Relaxed structures from a DFT study of an adlayer of CHC on Al-terminated RuAl(100)

They can include metastable forms and reference structures, such as a clean host or a free molecule. Learned potentials proposed many of the starting structures, and made any amorphous part.

A slab (Al48C28H14Ru36), relaxed in rev-vdW-DF2 with the first 48 atoms held:
126
Lattice="10.7907 0 0 -4.1503 9.9606 0 0 0 27.5" pbc="T T F"
Al 0 0 6
Al 4.15 0.83 6
Al 8.3 1.66 6
Al 1.66 2.49 6
Al 5.81 3.32 6
Al -0.83 4.15 6
Al 3.32 4.98 6
Al 7.471 5.81 6
Al 0.83 6.64 6
Al 4.98 7.471 6
Al -1.66 8.3 6
Al 2.49 9.131 6
Ru 2.075 0.415 7.496
Ru 6.225 1.245 7.496
Ru -0.415 2.075 7.496
Ru 3.735 2.905 7.496
Ru 7.886 3.735 7.496
Ru 1.245 4.565 7.496
Ru 5.395 5.395 7.496
Ru -1.245 6.225 7.496
Ru 2.905 7.056 7.496
Ru 7.055 7.886 7.496
Ru 0.415 8.716 7.496
Ru 4.565 9.546 7.496
Al 0 0 8.993
Al 4.15 0.83 8.993
Al 8.3 1.66 8.993
Al 1.66 2.49 8.993
Al 5.81 3.32 8.993
Al -0.83 4.15 8.993
Al 3.32 4.98 8.993
Al 7.471 5.81 8.993
Al 0.83 6.64 8.993
Al 4.98 7.471 8.993
Al -1.66 8.3 8.993
Al 2.49 9.131 8.993
Ru 2.075 0.415 10.489
Ru 6.225 1.245 10.489
Ru -0.415 2.075 10.489
Ru 3.735 2.905 10.489
Ru 7.886 3.735 10.489
Ru 1.245 4.565 10.489
Ru 5.395 5.395 10.489
Ru -1.245 6.225 10.489
Ru 2.905 7.056 10.489
Ru 7.055 7.886 10.489
Ru 0.415 8.716 10.489
Ru 4.565 9.546 10.489
Al 10.75 0.043 11.922
Al -0.818 4.125 11.941
Al 0.865 6.618 11.925
Al -1.676 8.313 11.914
Al 4.129 0.862 11.984
Al 8.275 1.67 11.966
Al 1.661 2.453 11.98
Al 5.791 3.319 11.986
Al 3.371 4.947 11.99
Al 7.47 5.837 11.951
Al 5.018 7.461 11.971
Al 2.482 9.147 11.977
Ru 2.936 7.021 13.423
Ru 0.394 8.705 13.399
Ru -0.438 2.095 13.509
Ru 7.883 3.776 13.507
Ru -1.151 6.323 13.535
Ru 7.103 8.076 13.518
Ru 4.533 9.532 13.515
Ru 1.972 0.321 13.567
Ru 6.167 1.226 13.647
Ru 3.697 2.887 13.62
Ru 1.299 4.537 13.567
Ru 5.472 5.393 13.575
Al -0.8 4.19 14.713
Al 7.587 6.08 14.715
Al 8.325 1.635 14.841
Al 3.975 0.609 14.913
Al 5.852 3.379 14.931
Al 0.983 6.817 14.939
Al 5.058 7.518 14.909
Al 2.385 8.987 14.938
Al 1.567 2.296 15.03
C -3.075 9.259 15.012
Al 3.468 5.45 15.332
C -1.134 6.723 15.39
C 4.624 9.533 15.446
C 1.325 4.734 15.463
C 6.362 1.397 15.638
C 3.84 3.185 15.552
C 8.034 3.986 15.696
C -0.808 2.314 15.768
C 5.933 5.43 15.826
C 9.097 3.315 16.402
C 7.104 4.845 16.43
C -3.241 9.296 16.416
C 1.613 5.439 16.525
C 4.974 6.269 16.476
C 4.152 3.57 16.709
C -1.089 7.026 16.683
C 4.787 9.596 16.716
C 6.733 1.658 16.805
H 6.923 8.437 16.768
C 2.147 8.465 16.837
C 3.903 0.402 16.916
C 1.592 2.357 17.037
Al -0.154 0.942 17.105
H -0.947 6.233 17.434
Al -1.639 8.804 17.438
H 9.176 3.467 17.492
H 7.264 5.011 17.507
H 1.506 5.428 17.603
H 5.036 6.416 17.567
H 4.311 9.228 17.616
H 6.999 1.733 17.845
H 4.252 3.637 17.777
C 2.055 8.073 17.996
C 4.062 0.427 18.136
C 1.506 2.509 18.253
C 9.909 1.17 18.923
H 1.947 7.728 19.007
H 4.221 0.459 19.197
H 1.44 2.603 19.32
C -1.978 8.523 19.331
C 9.34 1.319 19.996
C -2.203 8.328 20.515
H 8.873 1.442 20.953
H -2.42 8.161 21.551

A slab (Al48C28H14Ru36), relaxed in rev-vdW-DF2 with the first 48 atoms held:
126
Lattice="10.7907 0 0 -4.1503 9.9606 0 0 0 27.5" pbc="T T F"
Al 0 0 6
Al 4.15 0.83 6
Al 8.3 1.66 6
Al 1.66 2.49 6
Al 5.81 3.32 6
Al -0.83 4.15 6
Al 3.32 4.98 6
Al 7.471 5.81 6
Al 0.83 6.64 6
Al 4.98 7.471 6
Al -1.66 8.3 6
Al 2.49 9.131 6
Ru 2.075 0.415 7.496
Ru 6.225 1.245 7.496
Ru -0.415 2.075 7.496
Ru 3.735 2.905 7.496
Ru 7.886 3.735 7.496
Ru 1.245 4.565 7.496
Ru 5.395 5.395 7.496
Ru -1.245 6.225 7.496
Ru 2.905 7.056 7.496
Ru 7.055 7.886 7.496
Ru 0.415 8.716 7.496
Ru 4.565 9.546 7.496
Al 0 0 8.993
Al 4.15 0.83 8.993
Al 8.3 1.66 8.993
Al 1.66 2.49 8.993
Al 5.81 3.32 8.993
Al -0.83 4.15 8.993
Al 3.32 4.98 8.993
Al 7.471 5.81 8.993
Al 0.83 6.64 8.993
Al 4.98 7.471 8.993
Al -1.66 8.3 8.993
Al 2.49 9.131 8.993
Ru 2.075 0.415 10.489
Ru 6.225 1.245 10.489
Ru -0.415 2.075 10.489
Ru 3.735 2.905 10.489
Ru 7.886 3.735 10.489
Ru 1.245 4.565 10.489
Ru 5.395 5.395 10.489
Ru -1.245 6.225 10.489
Ru 2.905 7.056 10.489
Ru 7.055 7.886 10.489
Ru 0.415 8.716 10.489
Ru 4.565 9.546 10.489
Al 8.289 1.644 11.95
Al -0.837 4.152 11.941
Al 3.329 4.947 11.939
Al 5.036 7.495 11.935
Al 4.099 0.84 11.996
Al 1.694 2.449 11.965
Al 5.816 3.302 11.972
Al 7.493 5.835 11.974
Al 0.803 6.658 11.96
Al -1.687 8.331 11.981
Al 2.478 9.171 11.971
Al -4.141 9.95 11.974
Ru 5.399 5.421 13.387
Ru 2.947 7.065 13.37
Ru -0.379 2.067 13.483
Ru 7.948 3.702 13.501
Ru 1.284 4.562 13.499
Ru 0.371 8.748 13.478
Ru 4.568 9.48 13.524
Ru 6.156 1.258 13.565
Ru 3.734 2.912 13.6
Ru -1.269 6.272 13.569
Ru 7.067 7.927 13.58
Ru 1.975 0.411 13.678
Al 8.278 1.562 14.76
Al -0.747 4.137 14.793
Al 0.923 6.836 14.846
Al 2.394 9.023 14.926
Al 5.907 3.554 15.014
Al 3.54 5.224 14.987
Al 7.347 5.737 14.957
Al 4.96 7.38 15.024
Al 4.064 0.718 15.073
Al 1.695 2.442 15.097
Al -1.533 8.403 15.159
C 1.471 4.843 15.384
C -0.595 2.066 15.512
C 3.895 3.177 15.508
C -1.118 6.042 15.538
C 4.778 9.539 15.512
C 6.323 1.368 15.556
C 7.094 7.756 15.554
C 8.179 3.575 15.722
Al 0.334 0.252 15.791
C 9.232 2.74 16.331
C 1.896 5.651 16.318
C 7.218 4.321 16.408
C 4.293 3.78 16.562
C -0.859 5.532 16.652
C 7.153 7.283 16.721
C 6.583 1.454 16.77
C 2.172 8.611 16.824
C 4.733 9.561 16.761
C 4.619 6.719 16.905
C 3.905 0.887 17.02
C 1.432 2.818 17.02
C -1.21 8.246 17.119
H 9.276 2.657 17.427
H 1.977 5.787 17.387
H 7.189 4.341 17.51
H 4.352 3.825 17.635
H -0.663 5.27 17.674
C 0.481 0.059 17.76
H 6.709 1.491 17.832
H 7.2 7.153 17.781
H 4.683 9.507 17.827
C 1.922 8.432 18.007
C 4.561 6.424 18.095
C 3.775 1.108 18.212
C 1.19 3.12 18.181
C -1.095 7.988 18.308
H 1.683 8.281 19.04
C -3.775 9.938 18.977
H 4.483 6.172 19.135
H 1.009 3.288 19.224
H 3.564 1.228 19.255
H -0.994 7.876 19.369
H -3.804 9.871 20.046

A slab (Al48C28H14Ru36), relaxed in rev-vdW-DF2 with the first 48 atoms held:
126
Lattice="10.7907 0 0 -4.1503 9.9606 0 0 0 27.5" pbc="T T F"
Al 0 0 6
Al 4.15 0.83 6
Al 8.3 1.66 6
Al 1.66 2.49 6
Al 5.81 3.32 6
Al -0.83 4.15 6
Al 3.32 4.98 6
Al 7.471 5.81 6
Al 0.83 6.64 6
Al 4.98 7.471 6
Al -1.66 8.3 6
Al 2.49 9.131 6
Ru 2.075 0.415 7.496
Ru 6.225 1.245 7.496
Ru -0.415 2.075 7.496
Ru 3.735 2.905 7.496
Ru 7.886 3.735 7.496
Ru 1.245 4.565 7.496
Ru 5.395 5.395 7.496
Ru -1.245 6.225 7.496
Ru 2.905 7.056 7.496
Ru 7.055 7.886 7.496
Ru 0.415 8.716 7.496
Ru 4.565 9.546 7.496
Al 0 0 8.993
Al 4.15 0.83 8.993
Al 8.3 1.66 8.993
Al 1.66 2.49 8.993
Al 5.81 3.32 8.993
Al -0.83 4.15 8.993
Al 3.32 4.98 8.993
Al 7.471 5.81 8.993
Al 0.83 6.64 8.993
Al 4.98 7.471 8.993
Al -1.66 8.3 8.993
Al 2.49 9.131 8.993
Ru 2.075 0.415 10.489
Ru 6.225 1.245 10.489
Ru -0.415 2.075 10.489
Ru 3.735 2.905 10.489
Ru 7.886 3.735 10.489
Ru 1.245 4.565 10.489
Ru 5.395 5.395 10.489
Ru -1.245 6.225 10.489
Ru 2.905 7.056 10.489
Ru 7.055 7.886 10.489
Ru 0.415 8.716 10.489
Ru 4.565 9.546 10.489
Al 4.132 0.879 11.899
Al 5.815 3.305 11.947
Al 0.831 6.622 11.938
Al -1.692 8.337 11.947
Al 8.292 1.623 11.985
Al 1.668 2.475 11.972
Al -0.885 4.141 11.957
Al 3.32 5.001 11.969
Al 7.456 5.819 11.991
Al 4.985 7.473 11.977
Al 2.507 9.125 11.965
Al -4.107 9.945 11.983
Ru 1.185 4.572 13.376
Ru -1.282 6.306 13.449
Ru 7.845 3.649 13.47
Ru 5.4 5.353 13.521
Ru 2.849 7.056 13.532
Ru 0.345 8.744 13.475
Ru 4.612 9.503 13.547
Ru 6.048 1.212 13.554
Ru -0.382 2.041 13.623
Ru 3.728 3.074 13.651
Ru 7.117 7.954 13.676
Ru 2.337 0.652 13.754
C 4.265 0.453 14.546
Al -0.904 4.361 14.773
Al 2.336 9.09 14.81
Al 0.707 6.588 14.91
Al 4.942 7.384 14.856
Al 8.3 1.597 15.008
C 2.555 2.222 15.039
Al 7.528 5.661 14.975
Al 0.234 0.122 15.144
C 4.759 4.301 15.073
Al 2.809 4.876 15.121
Al -1.537 8.329 15.054
Al 6.252 2.929 15.294
C -0.45 2.462 15.433
C 5.062 1.012 15.615
C 3.096 6.742 15.635
C 6.832 7.776 15.628
C 4.219 9.628 15.553
H 5.507 0.243 16.306
C 2.317 2.495 16.388
C 4.905 4.072 16.445
C -0.538 3.233 16.53
C 3.642 8.982 16.644
C 3.408 7.529 16.725
C 7.398 2.124 16.837
C 6.324 7.556 16.752
H 1.715 1.716 16.92
C 7.885 5.342 16.886
C 0.745 6.115 16.882
C -1.261 8.646 16.937
Al 4.211 2.291 17.049
C 0.032 0.338 17.092
H 5.447 4.812 17.056
H 9.422 3.144 17.244
Al 1.137 3.888 17.343
H 3.494 9.554 17.574
H 3.406 7.096 17.738
H 6.17 7.463 17.809
C 7.409 1.959 18.056
C 8.17 5.242 18.073
C 0.658 6.102 18.115
C -0.987 8.991 18.078
C -0.114 0.488 18.296
C 4.464 1.88 18.928
H 7.396 1.871 19.125
H 8.427 5.136 19.109
H -0.767 9.331 19.07
C 1.252 3.563 19.248
H 0.552 6.142 19.182
H -0.187 0.65 19.354
C 4.611 1.708 20.128
C 1.279 3.402 20.458
H 4.725 1.561 21.183
H 1.332 3.239 21.516

A slab (Al48C32H16Ru36), relaxed in rev-vdW-DF2 with the first 48 atoms held:
132
Lattice="10.7907 0 0 -4.1503 9.9606 0 0 0 27.5" pbc="T T F"
Al 0 0 6
Al 4.15 0.83 6
Al 8.3 1.66 6
Al 1.66 2.49 6
Al 5.81 3.32 6
Al -0.83 4.15 6
Al 3.32 4.98 6
Al 7.471 5.81 6
Al 0.83 6.64 6
Al 4.98 7.471 6
Al -1.66 8.3 6
Al 2.49 9.131 6
Ru 2.075 0.415 7.496
Ru 6.225 1.245 7.496
Ru -0.415 2.075 7.496
Ru 3.735 2.905 7.496
Ru 7.886 3.735 7.496
Ru 1.245 4.565 7.496
Ru 5.395 5.395 7.496
Ru -1.245 6.225 7.496
Ru 2.905 7.056 7.496
Ru 7.055 7.886 7.496
Ru 0.415 8.716 7.496
Ru 4.565 9.546 7.496
Al 0 0 8.993
Al 4.15 0.83 8.993
Al 8.3 1.66 8.993
Al 1.66 2.49 8.993
Al 5.81 3.32 8.993
Al -0.83 4.15 8.993
Al 3.32 4.98 8.993
Al 7.471 5.81 8.993
Al 0.83 6.64 8.993
Al 4.98 7.471 8.993
Al -1.66 8.3 8.993
Al 2.49 9.131 8.993
Ru 2.075 0.415 10.489
Ru 6.225 1.245 10.489
Ru -0.415 2.075 10.489
Ru 3.735 2.905 10.489
Ru 7.886 3.735 10.489
Ru 1.245 4.565 10.489
Ru 5.395 5.395 10.489
Ru -1.245 6.225 10.489
Ru 2.905 7.056 10.489
Ru 7.055 7.886 10.489
Ru 0.415 8.716 10.489
Ru 4.565 9.546 10.489
Al 4.146 0.832 11.936
Al 8.264 1.683 11.934
Al 7.467 5.812 11.936
Al 0.794 6.664 11.934
Al 1.65 2.497 11.999
Al 5.805 3.323 11.965
Al -0.826 4.147 11.963
Al 3.361 4.952 11.955
Al 4.97 7.477 11.999
Al -1.665 8.304 11.965
Al 2.494 9.128 11.963
Al -4.109 9.932 11.955
Ru -0.479 2.032 13.434
Ru 1.259 4.64 13.435
Ru 2.841 7.012 13.434
Ru 4.579 9.62 13.435
Ru 2.112 0.414 13.548
Ru 6.239 1.236 13.53
Ru 3.749 2.87 13.549
Ru 7.899 3.724 13.531
Ru 5.432 5.395 13.549
Ru -1.231 6.217 13.53
Ru 7.069 7.851 13.548
Ru 0.428 8.704 13.531
Al 10.681 0.071 14.913
Al 3.21 5.052 14.914
Al 4.199 0.796 15.047
Al 1.522 2.58 14.979
Al 7.519 5.777 15.047
Al 4.842 7.56 14.979
Al 5.89 3.266 15.092
Al -0.556 3.964 15.064
Al -1.58 8.246 15.092
Al 2.764 8.944 15.064
C 6.673 1.037 15.327
C 8.248 3.395 15.328
C -0.797 6.017 15.327
C 0.777 8.375 15.328
C 1.905 0.544 15.496
C 3.547 3.009 15.496
C 5.224 5.525 15.496
C 6.867 7.989 15.496
C 7.152 0.681 16.501
C 8.757 3.086 16.502
C -0.318 5.662 16.501
C 1.286 8.066 16.503
C 1.291 0.673 16.604
C 3.191 3.52 16.606
C 4.611 5.653 16.604
C 6.512 8.5 16.605
Al 9.082 1.131 16.772
C 0.687 3.133 16.834
Al 1.611 6.112 16.772
C 4.007 8.114 16.834
C 4.215 0.782 17.009
C 7.535 5.762 17.009
C 5.967 3.211 17.068
C -1.503 8.191 17.069
H 6.541 0.599 17.404
H 8.597 3.68 17.406
H -0.93 5.579 17.403
H 1.127 8.662 17.405
H 1.266 0.671 17.68
H 3.181 3.544 17.682
H 4.585 5.652 17.68
H 6.501 8.524 17.682
C 0.555 3.218 18.057
C 3.876 8.198 18.057
C 4.162 0.815 18.226
C 7.482 5.795 18.226
C 6.026 3.169 18.285
C -1.444 8.149 18.285
C 9.605 0.782 18.627
C 2.133 5.763 18.628
H 0.406 3.316 19.113
H 3.726 8.297 19.113
H 4.11 0.847 19.296
H 7.429 5.827 19.296
H 6.095 3.121 19.354
H -1.374 8.101 19.354
C 9.959 0.544 19.773
C 2.487 5.526 19.773
H 10.258 0.343 20.783
H 2.785 5.325 20.784

A slab (Al48C32H16Ru36), relaxed in rev-vdW-DF2 with the first 48 atoms held:
132
Lattice="10.7907 0 0 -4.1503 9.9606 0 0 0 27.5" pbc="T T F"
Al 0 0 6
Al 4.15 0.83 6
Al 8.3 1.66 6
Al 1.66 2.49 6
Al 5.81 3.32 6
Al -0.83 4.15 6
Al 3.32 4.98 6
Al 7.471 5.81 6
Al 0.83 6.64 6
Al 4.98 7.471 6
Al -1.66 8.3 6
Al 2.49 9.131 6
Ru 2.075 0.415 7.496
Ru 6.225 1.245 7.496
Ru -0.415 2.075 7.496
Ru 3.735 2.905 7.496
Ru 7.886 3.735 7.496
Ru 1.245 4.565 7.496
Ru 5.395 5.395 7.496
Ru -1.245 6.225 7.496
Ru 2.905 7.056 7.496
Ru 7.055 7.886 7.496
Ru 0.415 8.716 7.496
Ru 4.565 9.546 7.496
Al 0 0 8.993
Al 4.15 0.83 8.993
Al 8.3 1.66 8.993
Al 1.66 2.49 8.993
Al 5.81 3.32 8.993
Al -0.83 4.15 8.993
Al 3.32 4.98 8.993
Al 7.471 5.81 8.993
Al 0.83 6.64 8.993
Al 4.98 7.471 8.993
Al -1.66 8.3 8.993
Al 2.49 9.131 8.993
Ru 2.075 0.415 10.489
Ru 6.225 1.245 10.489
Ru -0.415 2.075 10.489
Ru 3.735 2.905 10.489
Ru 7.886 3.735 10.489
Ru 1.245 4.565 10.489
Ru 5.395 5.395 10.489
Ru -1.245 6.225 10.489
Ru 2.905 7.056 10.489
Ru 7.055 7.886 10.489
Ru 0.415 8.716 10.489
Ru 4.565 9.546 10.489
Al 8.264 1.705 11.914
Al 3.357 4.925 11.947
Al 0.753 6.651 11.931
Al 2.442 9.172 11.881
Al 4.192 0.812 12.023
Al 1.696 2.484 11.989
Al 5.823 3.273 12.004
Al -0.844 4.214 11.952
Al 7.474 5.816 11.964
Al 5.007 7.449 11.955
Al -1.63 8.302 11.98
Al -4.131 9.933 11.967
Ru -0.455 2.112 13.36
Ru 1.255 4.608 13.443
Ru 2.79 7.096 13.352
Ru 4.442 9.612 13.402
Ru 2.074 0.358 13.597
Ru 6.383 1.153 13.643
Ru 3.79 2.838 13.569
Ru 7.92 3.738 13.591
Ru 5.439 5.35 13.606
Ru -1.26 6.293 13.619
Ru 7.046 7.873 13.635
Ru 0.544 8.691 13.65
Al 10.39 0.081 14.813
Al 3.207 5.088 14.763
Al 4.61 7.508 14.793
Al 1.587 2.493 14.86
C 1.907 7.908 14.925
C 7.747 0.54 15.002
Al -0.569 4.15 14.955
Al 5.919 3.119 15.092
Al 7.482 5.824 15.118
Al -1.393 8.388 15.212
C 1.54 0.464 15.414
C 8.32 3.504 15.396
Al 4.808 0.486 15.465
C 3.662 2.476 15.521
C 5.097 5.373 15.536
C -0.824 6.265 15.473
C 6.532 8.007 15.452
C 1.464 4.593 15.625
C 2.226 7.864 16.294
C 0.701 0.725 16.444
C 8.057 0.674 16.363
C 0.93 3.589 16.398
C 5.695 8.15 16.492
C 8.968 3.409 16.551
C 4.339 5.45 16.568
C 3.414 2.215 16.718
C -0.401 6.247 16.711
H 7.343 1.31 16.933
H 1.479 8.406 16.931
C 6.083 3.111 17.046
Al 1.598 6.125 16.996
Al 9.71 1.631 17.072
C 7.431 5.881 17.083
C -1.598 8.608 17.149
Al 3.795 8.819 17.163
C 5.153 0.237 17.405
H 0.981 0.301 17.424
H 8.754 4.069 17.402
H 0.962 3.567 17.5
H 6.042 7.793 17.476
H 4.27 5.348 17.646
H -1.056 6.186 17.585
H 3.246 2.08 17.77
C 6.164 3.104 18.263
C 7.378 5.981 18.297
C -1.747 8.761 18.352
C 5.372 0.1 18.602
C 1.971 5.482 18.779
C 10 1.677 18.98
C 3.976 8.478 19.05
H 6.26 3.074 19.33
H 7.311 6.062 19.364
H -1.85 8.884 19.413
H 1.432 9.919 19.643
C 2.174 4.969 19.867
C -0.548 1.806 20.168
C 4.15 8.223 20.229
H 2.353 4.535 20.83
H -0.351 1.904 21.217
H 4.29 8 21.268

A slab (Al48C32H16Ru36), relaxed in rev-vdW-DF2 with the first 48 atoms held:
132
Lattice="10.7907 0 0 -4.1503 9.9606 0 0 0 27.5" pbc="T T F"
Al 0 0 6
Al 4.15 0.83 6
Al 8.3 1.66 6
Al 1.66 2.49 6
Al 5.81 3.32 6
Al -0.83 4.15 6
Al 3.32 4.98 6
Al 7.471 5.81 6
Al 0.83 6.64 6
Al 4.98 7.471 6
Al -1.66 8.3 6
Al 2.49 9.131 6
Ru 2.075 0.415 7.496
Ru 6.225 1.245 7.496
Ru -0.415 2.075 7.496
Ru 3.735 2.905 7.496
Ru 7.886 3.735 7.496
Ru 1.245 4.565 7.496
Ru 5.395 5.395 7.496
Ru -1.245 6.225 7.496
Ru 2.905 7.056 7.496
Ru 7.055 7.886 7.496
Ru 0.415 8.716 7.496
Ru 4.565 9.546 7.496
Al 0 0 8.993
Al 4.15 0.83 8.993
Al 8.3 1.66 8.993
Al 1.66 2.49 8.993
Al 5.81 3.32 8.993
Al -0.83 4.15 8.993
Al 3.32 4.98 8.993
Al 7.471 5.81 8.993
Al 0.83 6.64 8.993
Al 4.98 7.471 8.993
Al -1.66 8.3 8.993
Al 2.49 9.131 8.993
Ru 2.075 0.415 10.489
Ru 6.225 1.245 10.489
Ru -0.415 2.075 10.489
Ru 3.735 2.905 10.489
Ru 7.886 3.735 10.489
Ru 1.245 4.565 10.489
Ru 5.395 5.395 10.489
Ru -1.245 6.225 10.489
Ru 2.905 7.056 10.489
Ru 7.055 7.886 10.489
Ru 0.415 8.716 10.489
Ru 4.565 9.546 10.489
Al 4.146 0.85 11.941
Al 8.227 1.684 11.914
Al 1.684 2.483 11.938
Al -0.836 4.181 11.93
Al 0.829 6.669 11.948
Al -1.662 8.273 11.945
Al -4.111 9.899 11.926
Al 5.791 3.33 11.956
Al 3.362 4.981 11.957
Al 7.444 5.807 11.961
Al 4.997 7.472 11.989
Al 2.483 9.12 11.975
Ru -0.478 2.017 13.309
Ru 4.58 9.636 13.412
Ru 2.106 0.361 13.526
Ru 6.241 1.253 13.544
Ru 3.747 2.906 13.527
Ru 7.855 3.711 13.548
Ru 1.297 4.601 13.519
Ru -1.266 6.219 13.53
Ru 2.935 7.032 13.491
Ru 5.407 5.385 13.591
Ru 7.072 7.865 13.561
Ru 0.395 8.763 13.555
Al 1.53 2.442 14.746
Al -0.775 3.997 14.752
Al 10.68 0.14 14.885
Al 0.975 6.706 14.901
Al 4.883 7.656 15.022
Al 2.753 8.975 15.047
Al 4.191 0.898 15.059
Al 7.475 5.803 15.068
Al 5.855 3.284 15.166
Al -1.669 8.297 15.217
C 6.75 1.083 15.321
C 8.179 3.453 15.38
Al 3.165 5.342 15.444
C 1.966 0.564 15.476
C 3.603 3.191 15.478
C 1.13 4.342 15.47
C 5.244 5.602 15.549
C -0.979 6.151 15.481
C 6.919 8.081 15.513
C 0.665 8.717 15.468
C 0.683 3.62 16.439
C 7.242 0.763 16.501
C 1.316 1.052 16.482
C 8.875 3.207 16.48
C 1.274 8.275 16.51
C -0.411 6.158 16.604
C 6.534 8.679 16.584
C 3.496 3.343 16.715
Al 9.155 1.229 16.774
C 5.076 5.817 16.775
C 4.145 8.291 16.892
C 4.294 0.906 17.027
C 7.639 5.854 17.038
C 6.096 3.273 17.145
C -1.569 8.454 17.203
C 2.519 5.74 17.342
H 6.614 0.664 17.39
H 8.82 3.833 17.377
H 0.606 3.505 17.513
H 1.337 1.14 17.563
H -0.179 6.078 17.648
H 1.343 8.228 17.583
H 6.624 8.722 17.659
H 3.429 3.412 17.778
H 5.06 5.906 17.838
C 4.007 8.419 18.11
C 4.33 0.877 18.245
C 7.729 5.917 18.253
C 6.257 3.25 18.356
C -1.6 8.511 18.422
C 2.228 5.771 18.535
C 9.81 1.121 18.613
H 3.879 8.574 19.164
H 4.364 0.874 19.316
H 7.796 5.971 19.321
H 6.421 3.221 19.414
H -1.624 8.572 19.491
H 1.99 5.835 19.579
C 10.301 1.137 19.732
H -0.078 1.143 20.722
